Relaxed surfaces of W7As2 (I4/mmm)

Miller indices refer to the conventional cell with roughly a = 3.2 Å, c = 27.5 Å. A slab's termination, or an adsorbate's site, needn't be the most stable one. Unless it was free, the lattice is the bulk crystal's, which may come from another functional.

A (001) slab (2 As and 7 W atoms), relaxed in r2SCAN:
9
Lattice="3.2019 0 0 0 3.2019 0 0 0 26.7472" pbc="T T F"
As 0 0 7.363
W 1.601 1.601 8.705
W 0 0 10.245
W 1.601 1.601 11.803
W 0 0 13.374
W 1.601 1.601 14.944
W 0 0 16.502
W 1.601 1.601 18.043
As 0 0 19.384
